Relaxed structures: RuTa on amorphous HfO2

The learned potential PET-MAD made the oxide and the electrode by melting and quenching. DFT then relaxed the atoms toward forces of 0.1 eV/Å.

A periodic stack of oxide and electrode (Hf42O84Ru39Ta38), relaxed in r2SCAN:
203
Lattice="10.5 0 0 0 10.5 0 0 0 26.6346" pbc="T T T"
O 8.554 3.003 0.135
Hf 3.69 5.717 0.202
Hf 5.167 0.062 0.316
O 6.721 9.168 0.893
O 0.889 2.197 0.974
Hf 6.669 7.026 1.046
O 10.398 7.683 1.183
O 0.237 4.667 1.54
O 8.742 0.699 1.641
O 3.108 4.287 1.629
O 5.219 5.796 1.625
O 1.575 10.026 1.722
O 2.819 6.886 1.757
O 4.288 9.477 1.777
O 5.767 1.119 2.018
Hf 10.08 9.565 2.044
O 8.31 6.495 2.291
Hf 1.594 3.357 2.518
Hf 10.273 6.228 2.671
Hf 2.837 8.684 2.842
O 6.279 7.714 3.006
Hf 6.496 9.708 2.976
Hf 3.863 5.534 3.223
Hf 8.835 1.886 3.332
O 8.529 8.976 3.273
Hf 4.63 1.825 3.499
O 2.616 1.854 3.498
O 5.114 3.811 3.456
O 0.809 7.842 3.528
O 10.242 0.327 3.717
O 0.03 3.038 3.817
O 1.973 4.94 3.905
O 7.781 3.484 4.133
O 3.892 7.401 4.13
O 7.485 0.712 4.188
O 4.91 10.431 4.178
Hf 7.836 7.22 4.321
O 9.35 5.689 4.439
O 2.136 9.765 4.59
Hf 1.184 1.124 5.037
Hf 6.101 4.042 5.25
O 6.911 8.999 5.261
O 5.366 2.136 5.432
O 4.179 5.062 5.412
O 6.401 6.172 5.382
O 9.512 1.777 5.539
Hf 0.978 8.335 5.544
Hf 8.747 10.133 5.52
Hf 9.335 3.833 5.584
O 9.404 8.115 5.569
Hf 5.7 0.146 6.079
O 2.065 2.699 6.075
O 2.344 6.92 6.117
Hf 4.584 7.059 6.107
Hf 2.221 4.79 6.157
O 0.288 10.175 6.248
O 4.393 9.045 6.409
O 0.241 4.89 6.575
O 7.607 3.846 6.697
O 7.518 0.436 6.996
Ru 9.137 8.139 7.849
Ta 2.495 2.146 8.022
Ta 3.544 9.577 8.125
Ru 1.744 7.379 8.179
Ta 0.747 10.256 8.264
Ru 3.368 5.025 8.513
Ru 4.744 1.167 8.626
Ta 7.88 3.492 8.648
Ta 0.119 5.174 8.617
Ta 8.389 0.015 8.777
Ru 10.142 2.212 8.92
Ta 7.228 7.855 9.413
Ru 4.518 7.465 9.505
Ru 5.828 5.149 9.669
Ru 8.481 5.597 10.004
Ta 10.246 8.025 10.005
Ru 1.404 3.693 10.089
Ru 6.385 2.06 10.26
Ru 2.606 1.11 10.374
Ta 4.043 3.513 10.373
Ru 2.306 8.936 10.386
Ta 2.309 6.285 10.469
Ta 4.941 10.038 10.76
Ru 0.14 10.467 10.852
Ta 8.991 1.991 11.025
Ru 7.632 9.907 11.198
Ta 6.824 3.932 11.767
Ta 10.168 4.919 11.765
Ta 6.077 7.225 11.752
Ru 8.82 7.46 12.127
Ru 1.1 2.157 12.373
Ru 2.344 4.761 12.514
Ru 3.595 7.618 12.453
Ta 2.492 10.261 12.594
Ta 4.204 2.282 12.702
Ru 6.826 1.342 12.848
Ta 0.931 7.715 12.755
Ta 9.788 0.125 13.254
Ru 5.276 9.771 13.317
Ru 8.978 3.03 13.4
Ta 4.716 5.227 13.38
Ta 7.876 5.653 13.631
Ta 7.575 8.752 13.927
Ta 0.765 4.217 14.413
Ru 5.395 7.322 14.644
Ta 1.964 1.484 14.703
Ru 6.413 3.577 14.749
Ru 2.263 6.798 14.726
Ru 9.846 6.8 14.771
Ru 0.833 9.366 14.909
Ru 3.426 9.192 14.967
Ru 3.356 3.912 15.096
Ta 7.566 1.156 15.222
Ta 4.814 1.318 15.195
Ru 10.081 1.38 15.588
Ta 8.981 3.981 15.87
Ru 8.883 9.325 16.016
Ta 7.668 6.564 16.349
Ta 5.93 9.19 16.422
Ru 1.109 5.36 16.72
Ru 5.157 5.352 16.777
Ta 3.448 7.45 16.951
Ta 0.415 7.907 17.074
Ta 2.931 10.389 17.218
Ta 1.112 2.629 17.283
Ru 3.664 2.57 17.322
Ta 6.666 3.317 17.33
Ru 5.786 0.9 17.668
Ru 0.309 0.066 17.775
Ta 8.241 0.299 17.99
Ru 9.204 2.717 18.045
Ta 3.072 4.838 18.161
Ta 9.758 5.339 18.315
Ru 8.48 7.656 18.373
Ru 4.769 8.924 18.663
Ta 5.873 6.78 18.778
Ru 2.044 8.706 18.83
O 5.85 1.843 19.745
Hf 4.076 2.652 19.99
O 8.201 10.291 19.965
O 2.847 4.498 20.21
O 10.447 5.185 20.237
O 7.423 7.268 20.288
Hf 0.883 3.344 20.453
O 5.14 6.299 20.603
Hf 10.155 10.436 20.572
O 5.161 9.067 20.75
Hf 6.362 0.197 20.752
O 2.515 1.884 20.955
O 10.137 1.904 21.107
O 1.545 9.767 21.117
Hf 9.022 6.307 21.226
O 5.047 3.779 21.492
O 9.807 8.402 21.484
O 8.079 4.586 21.562
Hf 3.85 5.435 21.912
Hf 6.107 7.706 21.878
O 7.238 1.549 22.074
Hf 2.934 0.376 22.333
O 4.853 0.659 22.27
O 2.086 6.3 22.284
Hf 1.213 8.093 22.291
Hf 6.752 3.442 22.429
O 0.807 3.562 22.539
O 6.982 9.503 22.557
O 9.748 0.183 22.805
O 10.2 6.237 22.994
O 7.821 7.086 22.962
O 2.937 8.956 23.063
O 4.729 6.949 23.156
Hf 9.875 2.154 23.281
O 3.252 4.318 23.499
Hf 8.865 8.936 23.514
Hf 6.422 0.661 23.904
Hf 1.244 5.06 23.871
O 2.468 1.331 23.975
O 7.01 4.657 24.032
O 0.429 8.644 23.985
O 5.464 2.541 24.093
O 8.022 2.209 24.255
O 9.773 4.041 24.409
Hf 8.643 5.885 24.565
Hf 3.828 8.184 24.756
O 7.983 10.167 24.834
Hf 3.561 2.834 24.885
O 5.059 9.86 24.955
O 8.986 7.765 25.235
O 10.485 1.649 25.272
O 2.446 6.643 25.268
O 1.879 3.849 25.555
Hf 6.759 3.575 25.707
O 0.067 5.823 25.674
Hf 0.521 7.841 25.904
O 2.297 9.167 25.854
O 6.555 1.373 26.104
O 4.788 4.088 26.073
Hf 8.685 0.963 26.225
O 4.967 7.213 26.164
O 7.492 5.539 26.316
Hf 10.466 3.695 26.382
Hf 1.59 0.499 26.491
O 3.507 1.302 26.481
O 10.212 9.941 26.575

A periodic stack of oxide and electrode (Hf42O84Ru39Ta38), relaxed in r2SCAN:
203
Lattice="10.5 0 0 0 10.5 0 0 0 26.0148" pbc="T T T"
O 6.334 9.209 0.045
O 4.511 1.049 0.052
O 9.194 8.062 0.209
O 0.917 5.296 0.818
Hf 2.217 7.04 0.787
O 3.391 8.783 0.784
O 9.014 0.188 1.075
O 6.724 1.859 1.181
Hf 0.259 1.414 1.332
O 2.344 0.957 1.386
O 6.558 6.843 1.4
Hf 5.187 8.287 1.544
O 4.298 3.298 1.594
O 9.154 2.923 1.773
O 3.932 6.477 1.775
O 8.845 6.06 1.871
Hf 4.144 1.334 2.167
Hf 9.786 8.732 2.187
O 1.024 7.477 2.304
O 5.277 10.159 2.322
Hf 10.178 4.528 2.398
O 1.028 2.963 2.597
O 6.227 4.556 2.782
O 0.421 10.345 2.831
Hf 7.407 2.738 2.91
O 7.959 8.781 2.935
Hf 4.234 4.892 3.034
Hf 7.274 6.303 3.211
O 2.268 5.243 3.543
O 5.704 7.976 3.596
O 5.686 1.703 3.766
O 8.367 4.379 3.771
O 2.934 1.298 3.919
Hf 6.675 10.08 3.869
O 8.158 1.147 3.969
O 10.069 7.854 4.142
Hf 1.76 3.279 4.513
O 0.15 4.778 4.464
Hf 1.263 6.796 4.482
O 2.464 8.558 4.531
O 3.886 3.5 4.65
Hf 1.449 10.412 4.637
O 4.804 5.957 4.735
O 0.498 1.751 5.115
O 7.925 6.685 5.101
O 5.025 9.961 5.088
Hf 4.334 7.955 5.26
Hf 4.471 1.437 5.471
Hf 8.913 4.957 5.667
O 7.635 9.672 5.72
O 10.326 9.826 5.688
Hf 9.112 1.044 5.862
Hf 9.034 8.204 6.011
O 8.616 3.023 6.139
O 2.746 6.536 6.107
O 2.805 0.471 6.283
O 10.414 6.506 6.251
O 2.151 3.811 6.484
Hf 4.347 4.751 6.46
O 6.381 4.843 6.747
O 4.792 2.761 6.978
Ru 6.965 2.031 7.413
Ta 6.699 10.119 7.586
Ta 2.837 7.081 8.018
Ru 4.862 8.463 7.998
Ru 9.33 3.583 8.126
Ta 2.962 10.201 8.079
Ru 0.391 1.208 8.186
Ta 10.035 6.065 8.188
Ta 1.46 3.724 8.295
Ta 7.045 5.048 8.542
Ru 0.901 8.779 8.567
Ru 8.046 7.484 8.72
Ta 4.843 2.35 9.035
Ta 9.071 10.346 8.954
Ru 3.773 4.772 9.453
Ru 2.55 1.985 9.844
Ta 7.533 2.09 9.859
Ta 5.144 6.806 9.934
Ru 1.258 6.155 9.968
Ru 4.448 10.157 10.308
Ta 1.121 0.022 10.396
Ru 10.178 2.425 10.483
Ta 6.923 9.377 10.486
Ta 9.793 7.954 10.592
Ta 9.048 4.741 10.798
Ru 2.363 8.315 11.019
Ta 1.596 4.07 11.315
Ta 5.992 4.061 11.282
Ru 7.306 6.73 11.371
Ru 9.121 0.133 11.724
Ru 3.803 2.91 11.932
Ru 3.277 6.039 11.893
Ta 5.61 1.112 12.05
Ta 4.932 8.367 12.429
Ta 8.18 2.409 12.621
Ru 3.2 0.001 12.685
Ta 1.197 1.712 12.818
Ta 0.47 6.429 12.8
Ta 0.757 9.262 12.815
Ru 10.254 3.954 13.196
Ta 8.562 8.16 13.188
Ta 7.563 5.145 13.385
Ru 6.961 10.02 13.495
Ru 2.557 3.938 14.01
Ta 4.507 5.654 13.973
Ru 2.775 7.972 13.95
Ru 5.753 3.312 14.129
Ru 6.45 7.323 14.424
Ta 9.525 0.474 14.531
Ta 3.8 1.65 14.641
Ru 1.487 0.116 14.948
Ru 0.042 8.167 14.995
Ru 8.598 3.244 15.161
Ta 4.573 9.371 15.263
Ta 6.732 1.241 15.358
Ta 1.479 5.879 15.439
Ta 8.926 6.05 15.595
Ta 0.939 2.617 15.801
Ta 8.042 9.019 16.025
Ru 6.469 5.084 16.111
Ru 4.158 6.81 16.211
Ta 3.666 4.101 16.452
Ru 2.19 8.589 16.572
Ru 3.12 0.83 16.922
Ru 8.809 0.946 16.932
Ru 5.579 2.567 17.119
Ru 6.368 7.616 17.09
Ru 10.343 4.709 17.205
Ta 8.024 3.606 17.509
Ru 10.27 7.303 17.544
Ru 5.922 10.293 17.511
Ta 0.284 9.846 17.707
Ru 2.226 5.971 17.764
Ru 1.882 3.283 17.97
Ta 3.968 8.987 18.236
Ta 8.021 6.37 18.525
Ru 8.3 9.128 18.502
O 9 2.456 19.152
Hf 4.26 1.461 19.402
O 6.121 2.603 19.418
Hf 7.612 0.996 19.524
O 2.314 2.1 19.56
O 0.747 10.216 19.653
O 4.722 5.031 19.813
O 4.471 7.739 19.79
O 7.555 7.803 19.982
O 4.075 10.109 20.068
O 1.935 5.434 20.159
Hf 0.448 1.738 20.275
O 7.309 5.441 20.411
Hf 5.965 9.054 20.356
Hf 8.646 3.96 20.524
O 0.095 3.745 20.756
Hf 3.575 6.284 20.793
O 9.838 6.822 20.791
Hf 0.143 8.754 21.039
O 9.227 0.788 21.147
Hf 5.568 3.93 21.115
O 6.623 0.297 21.179
O 4.34 2.287 21.43
O 1.766 7.506 21.561
Hf 0.612 5.516 21.681
O 7.38 2.886 21.793
Hf 7.977 6.907 21.916
O 1.267 1.685 22.081
O 3.875 4.673 22.217
O 6.272 8.102 22.158
O 9.051 8.686 22.261
O 9.003 5.041 22.377
Hf 7.867 0.954 22.709
Hf 2.94 2.785 22.801
O 6.351 5.068 22.832
O 4.044 7.078 22.829
O 0.843 9.402 23.019
O 1.433 4.168 23.165
O 9.279 2.469 23.418
O 0.399 6.608 23.626
Hf 2.256 7.826 23.569
Hf 7.867 3.943 23.81
O 6.643 10.3 23.848
Hf 0.361 1.332 23.993
Hf 4.657 5.481 24.047
O 8.103 7.286 24.049
Hf 5.562 8.648 23.984
O 3.661 9.285 24.128
O 2.49 1.388 24.19
O 9.081 0.05 24.283
Hf 9.832 8.514 24.294
O 4.148 3.49 24.436
O 6.996 2.146 24.569
Hf 0.607 4.768 24.945
O 2.744 6.071 24.93
O 5.642 6.964 25.041
O 9.085 4.942 25.152
O 6.49 4.611 25.4
O 1.309 8.278 25.366
O 0.455 2.783 25.518
Hf 2.758 10.461 25.638
O 0.724 0.224 25.685
Hf 7.454 0.356 25.83
Hf 5.43 2.889 25.86
Hf 7.802 6.479 25.916

A periodic stack of oxide and electrode (Hf42O84Ru39Ta38), relaxed in r2SCAN:
203
Lattice="10.5 0 0 0 10.5 0 0 0 25.8906" pbc="T T T"
O 6.323 0.951 0.267
Hf 0.967 3.928 0.264
O 10.095 2.466 0.57
Hf 5.87 9.543 0.892
O 1.996 8.323 1.017
O 9.368 5.846 1.141
Hf 10.366 0.531 1.179
O 7.693 2.948 1.232
O 6.765 5.486 1.247
O 3.849 10.363 1.203
O 1.606 5.719 1.253
O 4.661 2.653 1.379
O 4.096 6.259 1.533
O 9.885 8.844 1.668
O 2.198 3.417 1.803
O 7.278 7.97 1.766
Hf 0.272 7.098 1.989
Hf 6.307 1.78 2.225
Hf 8.257 4.472 2.418
O 7.032 10.378 2.437
O 1.62 0.377 2.466
Hf 5.785 6.724 2.563
Hf 2.954 9.063 2.64
Hf 3.165 1.884 2.705
O 4.919 8.608 2.717
Hf 2.947 5.198 2.942
O 10.064 3.944 2.975
O 9.537 0.479 3.084
Hf 8.488 9.176 3.154
O 2.03 7.247 3.326
O 4.813 0.968 3.434
O 6.945 3.056 3.677
O 7.151 5.678 3.79
O 9.808 6.678 3.755
O 4.026 3.566 3.895
O 4.611 6.027 4.144
O 1.989 2.063 4.429
O 0.184 8.979 4.394
Hf 0.602 0.49 4.459
O 2.848 9.815 4.515
O 1.761 5.026 4.573
O 7.678 8.251 4.78
Hf 10.495 3.931 4.915
Hf 5.842 4.346 4.852
O 9.912 2.001 5.087
Hf 0.941 7.18 5.133
Hf 4.724 10.28 5.149
O 6.776 0.409 5.266
O 8.525 4.202 5.386
Hf 8.354 6.394 5.553
Hf 8.019 2.043 5.836
O 4.243 1.482 5.987
Hf 3.008 3.064 5.985
O 10.354 5.733 6.157
O 5.278 8.498 6.154
O 4.279 4.592 6.343
O 2.551 7.335 6.336
O 6.476 5.779 6.374
Ru 9.892 9.261 6.361
O 6.266 3.047 6.458
Hf 4.444 6.644 6.538
O 1.132 3.305 6.638
Ta 7.479 9.507 6.598
Ta 5.489 1.359 7.686
Ru 8.498 1.107 8.11
Ta 5.601 4.317 8.197
Ta 10.449 5.741 8.213
Ru 7.826 6.064 8.247
Ta 4.964 9.056 8.2
Ta 0.754 2.261 8.327
Ta 2.027 7.769 8.298
Ru 0.466 10.154 8.383
Ru 2.234 4.657 8.732
Ta 9.036 8.518 8.77
Ru 2.959 10.272 8.774
Ru 3.497 2.306 8.932
Ta 8.6 3.624 9.089
Ru 4.262 6.479 9.238
Ru 6.787 10.069 9.489
Ru 6.428 2.343 9.825
Ta 6.519 7.377 10.077
Ta 9.506 1.073 10.516
Ta 0.693 3.82 10.574
Ru 1.838 6.452 10.629
Ru 6.482 4.915 10.682
Ta 0.7 8.971 10.733
Ru 1.616 1.027 10.79
Ta 3.879 4.011 10.762
Ta 9.148 6.047 10.831
Ta 3.642 8.679 10.857
Ta 4.469 0.94 10.975
Ru 8.595 8.9 11.241
Ru 8.428 3.156 11.614
Ru 7.223 0.737 11.938
Ru 5.884 8.953 11.943
Ru 5.737 2.938 12.416
Ta 4.808 6.331 12.542
Ru 7.544 6.871 12.703
Ru 9.894 0.114 12.926
Ru 2.959 2.423 12.858
Ta 2.08 5.088 12.867
Ru 2.35 7.632 12.989
Ta 0.373 2.418 13.139
Ru 9.897 4.933 13.097
Ta 10.239 7.73 13.118
Ta 1.973 10.199 13.135
Ta 7.287 4.483 13.677
Ru 7.837 9.283 13.723
Ta 5.335 0.639 13.76
Ru 4.451 8.729 14.284
Ta 4.534 3.765 14.606
Ru 8.028 1.444 14.832
Ru 5.966 6.438 15.027
Ru 1.84 3.817 15.142
Ru 0.635 6.234 15.117
Ta 3.224 6.424 15.313
Ta 8.576 6.682 15.275
Ta 2.971 1.183 15.367
Ru 1.898 8.681 15.508
Ta 9.753 9.455 15.486
Ta 9.565 3.736 15.593
Ru 0.335 1.383 15.739
Ta 6.785 9.154 15.842
Ru 7.026 3.944 16.196
Ta 5.694 1.539 16.448
Ta 4.079 9.157 16.872
Ta 8.451 1.137 17.107
Ru 3.98 3.308 17.235
Ru 4.649 5.717 17.168
Ta 0.564 7.261 17.355
Ta 1.568 2.827 17.459
Ru 9.272 5.275 17.51
Ta 1.222 10.203 17.549
Ta 6.928 6.434 17.607
Ru 8.72 8.463 17.604
Ru 3.496 0.73 18.143
Ru 6.351 10.126 18.125
Ru 3.015 7.377 18.267
O 4.888 3.717 19.199
O 0.271 10.461 19.269
O 1.02 6.729 19.352
O 1.282 3.094 19.472
O 6.76 6.148 19.603
Hf 5.608 1.927 19.73
O 9.652 4.846 19.72
O 7.673 2.271 19.9
Hf 7.814 4.296 20.046
O 6.025 9.035 20.019
Hf 0.36 8.534 20.091
O 8.905 8.497 20.087
Hf 4.042 9.283 20.055
Hf 1.519 1.227 20.312
Hf 1.055 4.929 20.321
O 3.628 7.319 20.304
O 3.723 0.992 20.369
Hf 4.673 5.506 20.352
Hf 7.294 7.75 20.925
O 1.992 9.549 20.932
O 2.993 4.814 21.216
O 6.085 4.286 21.306
O 10.266 1.417 21.452
O 5.892 1.387 21.678
Hf 8.319 1.726 21.988
O 8.334 3.659 21.999
O 8.365 6.211 22.031
O 5.718 6.621 21.988
O 0.625 7.441 21.976
O 2.154 2.034 22.13
O 0.65 4.715 22.268
O 4.34 9.149 22.361
Hf 4.038 1.184 22.593
Hf 2.356 8.325 22.636
O 7.2 8.696 22.707
Hf 6.973 4.939 23.039
O 4.166 3.163 23.219
O 10.13 10.061 23.229
Hf 2.548 4.455 23.27
Hf 10.021 6.151 23.339
O 2.402 10.351 23.34
Hf 0.708 1.286 23.455
O 3.383 6.575 23.46
O 7.538 0.768 23.633
Hf 5.49 7.904 23.599
O 9.471 2.277 23.816
Hf 8.514 9.514 24.122
O 1.607 2.969 24.527
O 6.569 3.323 24.486
O 8.625 5.144 24.458
O 6.267 6.219 24.491
O 1.848 8.221 24.539
O 4.145 1.032 24.65
O 9.285 7.631 24.607
O 1.118 5.552 24.677
Hf 4.745 2.919 25.211
O 6.85 8.619 25.24
Hf 8.091 2.041 25.264
O 3.509 4.62 25.252
Hf 2.785 9.9 25.339
O 4.356 8.357 25.386
O 1.147 0.473 25.535
Hf 2.877 6.665 25.606
O 8.84 0.157 25.837
Hf 7.825 6.639 25.777

A periodic stack of oxide and electrode (Hf42O84Ru39Ta38), relaxed in r2SCAN:
203
Lattice="10.5 0 0 0 10.5 0 0 0 26.0625" pbc="T T T"
Hf 10.164 2.682 0.023
Hf 1.076 10.19 0.055
O 5.064 0.661 0.185
Hf 3.375 2.004 0.246
Hf 5.939 4.681 0.228
O 9.506 0.757 0.448
O 9.259 8.714 0.375
O 1.367 1.785 0.603
Hf 3.566 7.506 0.69
Hf 7.581 7.532 0.985
O 4.612 5.9 1.283
O 9.452 6.255 1.294
O 1.879 6.372 1.352
O 7.305 0.1 1.485
O 9.095 3.39 1.527
O 5.622 8.213 1.597
O 3.202 9.238 1.601
O 5.687 3.405 1.933
Hf 5.276 10.207 1.997
O 3.674 1.158 2.116
O 2.962 3.749 2.097
O 7.136 5.792 2.142
O 0.701 10.01 2.119
Hf 7.407 2.306 2.196
Hf 9.192 10 2.452
Hf 9.184 5.007 2.936
O 8.154 8.25 2.853
Hf 1.98 5.239 3.125
Hf 5.423 5.951 3.233
Hf 2.405 10.357 3.217
O 8.75 1.193 3.384
O 5.823 1.326 3.404
Hf 4.103 2.822 3.425
O 0.387 3.769 3.45
O 7.824 3.606 3.67
O 3.461 6.645 3.666
O 0.263 6.173 3.84
O 4.391 9.754 3.923
O 2.422 1.647 4.1
O 5.312 4.37 4.474
O 9.582 9.498 4.48
O 5.918 7.347 4.56
O 2.839 4.071 4.684
Hf 7.843 8.042 4.808
O 2.128 9.212 4.799
O 8.445 5.738 4.882
Hf 1.016 2.766 5.111
O 7.157 9.89 5.09
Hf 5.465 0.48 5.332
Hf 3.725 7.946 5.308
O 0.389 0.824 5.528
Hf 8.752 0.804 5.511
O 6.957 1.908 5.713
Hf 7.56 3.903 5.68
O 9.327 2.845 5.946
O 4.287 2.134 5.955
Hf 10.388 6.037 5.955
O 1.475 7.312 6.123
Hf 0.529 9.231 6.095
O 0.963 4.438 6.219
O 9.317 7.841 6.213
Hf 4.101 4.325 6.415
O 4.015 6.31 6.445
O 4.929 9.209 6.462
O 6.061 4.359 6.949
Ru 1.173 1.196 7.6
Ta 3.615 1.505 7.843
Ru 6.488 1.518 7.924
Ta 6.201 9.584 8.036
Ru 8.861 0.057 8.221
Ta 9.388 2.711 8.172
Ta 8.948 8.02 8.218
Ru 1.247 4.085 8.277
Ru 1.123 7.261 8.254
Ru 3.22 9.479 8.274
Ru 4.127 6.638 8.542
Ru 9.317 5.455 8.685
Ta 6.738 4.226 8.867
Ru 6.784 6.89 8.886
Ta 0.75 9.769 9.203
Ta 3.248 4.609 9.649
Ru 4.684 2.54 9.925
Ta 1.465 2.189 9.999
Ru 5.199 8.601 10.122
Ta 2.513 7.57 10.301
Ta 7.013 1.011 10.394
Ru 7.887 9.055 10.536
Ta 3.72 0.1 10.555
Ru 9.602 0.967 10.597
Ru 8.809 3.417 10.569
Ru 10.188 7.678 10.605
Ta 0.444 5.065 10.716
Ta 7.984 6.16 10.944
Ta 5.151 6.208 11.278
Ta 6.445 3.656 11.809
Ru 1.193 10.072 11.777
Ru 2.876 3.155 11.997
Ru 2.696 5.871 12.311
Ru 3.485 8.682 12.391
Ta 6.167 9.224 12.446
Ru 5.192 1.379 12.501
Ta 0.286 2.243 12.683
Ru 8.099 1.931 12.826
Ta 0.676 7.517 12.863
Ru 8.995 4.553 12.953
Ru 8.482 7.7 13.047
Ta 9.363 10.067 12.955
Ta 2.769 0.855 13.395
Ru 6.476 6.041 13.436
Ta 4.386 4.023 13.907
Ta 0.92 4.699 13.859
Ta 4.359 7.119 14.184
Ru 1.912 9.141 14.526
Ru 4.667 9.847 14.515
Ru 7.093 0.632 14.743
Ru 6.928 3.76 14.655
Ru 2.057 2.749 15.034
Ta 8.781 5.959 15.036
Ta 9.372 2.814 15.163
Ta 6.923 8.359 15.219
Ru 4.787 1.836 15.29
Ru 0.281 0.602 15.364
Ta 1.216 6.961 15.514
Ru 9.662 8.725 15.627
Ru 3.097 5.272 15.75
Ta 2.929 0.328 16.437
Ta 5.806 5.605 16.416
Ru 0.48 4.454 16.596
Ru 3.678 8.098 16.569
Ta 8.611 0.198 16.806
Ta 6.698 2.582 16.807
Ru 5.764 10.056 16.904
Ta 3.654 3.208 17.163
Ru 7.771 7.089 17.237
Ta 0.636 2.108 17.417
Ta 1.111 8.92 17.504
Ru 10.323 6.633 17.584
Ta 8.444 4.568 17.741
Ta 2.709 6.204 17.991
Ta 5.539 7.985 18.346
O 9.579 1.067 18.537
Ta 5.188 1.023 18.681
Ru 2.625 1.535 18.743
O 0.686 8.967 19.497
O 8.332 4.037 19.683
O 4.023 7.686 19.828
O 2.212 5.476 19.893
Hf 0.48 0.396 19.99
Hf 8.201 2.022 19.972
Hf 0.484 6.97 20.237
O 6.177 1.849 20.258
O 6.3 8.765 20.278
O 4.218 0.235 20.402
O 6.175 5.482 20.645
Hf 4.287 5.818 20.705
O 9.009 7.477 20.695
O 8.896 0.015 20.793
Hf 1.499 3.637 20.805
O 10.303 2.29 20.96
Hf 8.09 5.624 21.149
O 10.266 5.213 21.252
Hf 4.468 8.991 21.345
Hf 4.53 2.163 21.463
O 2.453 1.946 21.59
O 3.659 4.109 21.586
Hf 7.811 8.88 21.604
O 1.677 7.36 21.738
O 0.806 0.03 21.946
O 7.949 1.986 22.073
O 4.296 6.967 22.425
O 7.436 7.072 22.574
Hf 9.644 0.97 22.668
O 1.508 4.174 22.8
O 5.926 9.123 22.826
O 8.246 4.595 22.9
O 3.091 9.318 22.934
O 4.4 0.872 23.037
O 5.432 3.151 22.999
Hf 2.275 0.717 23.25
O 8.695 9.782 23.346
Hf 10.257 4.779 23.419
Hf 2.319 7.495 23.567
Hf 7.23 2.905 23.742
Hf 3.557 4.219 23.841
O 0.184 6.661 23.976
Hf 6.028 7.14 23.992
O 9.538 2.607 24.09
O 5.324 5.316 24.315
O 0.451 0.413 24.354
O 6.872 0.928 24.423
O 2.612 2.48 24.35
Hf 5.029 10.147 24.492
O 2.72 5.872 24.688
O 4.32 8.113 24.948
O 2.904 0.13 25.244
O 6.758 8.81 25.313
Hf 8.179 10.187 25.289
O 0.199 4.567 25.487
O 1.609 8.248 25.539
O 7.133 6.287 25.559
O 7.29 3.283 25.746
O 4.348 3.582 25.662
Hf 0.402 6.529 26.051
